Relaxed surfaces of RuSi (P213)

Miller indices refer to the conventional cell with roughly a = 4.7 Å. A slab's termination, or an adsorbate's site, needn't be the most stable one. Unless it was free, the lattice is the bulk crystal's, which may come from another functional.

A (100) slab (8 Ru and 8 Si atoms), relaxed in r2SCAN:
16
Lattice="4.7052 0 0 0 4.7052 0 0 0 22.614" pbc="T T F"
Ru 2.792 1.984 7.412
Si 0.448 2.716 7.456
Si 2.821 4.324 8.127
Ru 0.544 0.451 8.349
Ru 4.171 2.898 9.645
Si 1.921 1.933 9.661
Si 4.306 0.404 10.552
Ru 1.811 4.111 10.71
Ru 2.894 1.758 11.904
Si 0.399 2.757 12.062
Ru 0.534 0.545 12.969
Si 2.784 4.286 12.953
Ru 4.161 2.803 14.265
Si 1.884 1.972 14.487
Si 4.257 0.363 15.158
Ru 1.913 4.337 15.202

A (100) slab with CO added as an adsorbate (1 C, 1 O, 16 Ru and 16 Si atoms), relaxed in r2SCAN with the first 16 atoms held:
34
Lattice="4.7052 4.7052 0 -4.7052 4.7052 0 0 0 22.614" pbc="T T F"
Ru -1.913 1.984 6.162
Si 0.448 2.716 6.206
Ru -1.913 6.69 6.162
Si 0.448 7.421 6.206
Si -1.884 4.324 6.877
Si 2.821 4.324 6.877
Ru -4.161 5.156 7.099
Ru 0.544 5.156 7.099
Si 1.921 1.933 8.411
Ru -0.534 2.898 8.395
Si 1.921 6.638 8.411
Ru -0.534 7.603 8.395
Si -0.399 0.404 9.302
Si -0.399 5.11 9.302
Ru -2.894 4.111 9.46
Ru 1.811 4.111 9.46
Ru -1.803 6.469 10.655
Ru 2.895 6.456 10.654
Si 0.397 2.76 10.819
Si 0.407 7.474 10.834
Si -1.915 4.263 11.67
Si 2.782 4.283 11.717
Ru -4.139 5.255 11.735
Ru 0.527 5.255 11.719
Ru -0.564 2.805 13.011
Ru -0.542 7.509 13.03
Si 1.896 1.959 13.261
Si 1.875 6.67 13.284
Si -0.493 5.076 13.908
Si 4.208 5.081 13.928
Ru 1.864 4.322 13.955
Ru -2.875 4.314 14.097
C -2.714 3.963 15.936
O -2.611 3.757 17.061

A (100) slab (16 Ru and 16 Si atoms), relaxed in HSE06+D4 with the first 16 atoms held:
32
Lattice="4.7052 4.7052 0 -4.7052 4.7052 0 0 0 22.614" pbc="T T F"
Ru -1.913 1.984 6.162
Si 0.448 2.716 6.206
Ru -1.913 6.69 6.162
Si 0.448 7.421 6.206
Si -1.884 4.324 6.877
Si 2.821 4.324 6.877
Ru -4.161 5.156 7.099
Ru 0.544 5.156 7.099
Si 1.921 1.933 8.411
Ru -0.534 2.898 8.395
Si 1.921 6.638 8.411
Ru -0.534 7.603 8.395
Si -0.399 0.404 9.302
Si -0.399 5.11 9.302
Ru -2.894 4.111 9.46
Ru 1.811 4.111 9.46
Ru -1.814 6.466 10.621
Ru 2.892 6.466 10.621
Si 0.392 2.747 10.752
Si 0.392 7.452 10.752
Si -1.919 4.305 11.627
Si 2.786 4.305 11.627
Ru 0.542 0.563 11.682
Ru 0.542 5.268 11.682
Ru -0.546 2.833 12.948
Ru -0.546 7.538 12.948
Si 1.878 2.033 13.105
Si 1.878 6.738 13.105
Si -0.36 5.033 13.837
Si 4.345 5.033 13.837
Ru -2.736 4.402 13.868
Ru 1.969 4.402 13.868

A (100) slab with CO added as an adsorbate (1 C, 1 O, 16 Ru and 16 Si atoms), relaxed in HSE06+D4 with the first 16 atoms held:
34
Lattice="4.7052 4.7052 0 -4.7052 4.7052 0 0 0 22.614" pbc="T T F"
Ru -1.913 1.984 6.162
Si 0.448 2.716 6.206
Ru -1.913 6.69 6.162
Si 0.448 7.421 6.206
Si -1.884 4.324 6.877
Si 2.821 4.324 6.877
Ru -4.161 5.156 7.099
Ru 0.544 5.156 7.099
Si 1.921 1.933 8.411
Ru -0.534 2.898 8.395
Si 1.921 6.638 8.411
Ru -0.534 7.603 8.395
Si -0.399 0.404 9.302
Si -0.399 5.11 9.302
Ru -2.894 4.111 9.46
Ru 1.811 4.111 9.46
Ru -1.804 6.469 10.622
Ru 2.893 6.458 10.619
Si 0.395 2.745 10.755
Si 0.4 7.458 10.768
Si -1.91 4.29 11.597
Si 2.791 4.302 11.631
Ru -4.134 5.272 11.692
Ru 0.54 5.273 11.681
Ru -0.559 2.85 12.933
Ru -0.538 7.54 12.96
Si 1.891 2.027 13.112
Si 1.873 6.722 13.14
Si -0.4 5.053 13.831
Ru 1.936 4.388 13.868
Si 4.305 5.04 13.856
Ru -2.808 4.369 13.993
C -2.67 3.921 15.811
O -2.582 3.647 16.915
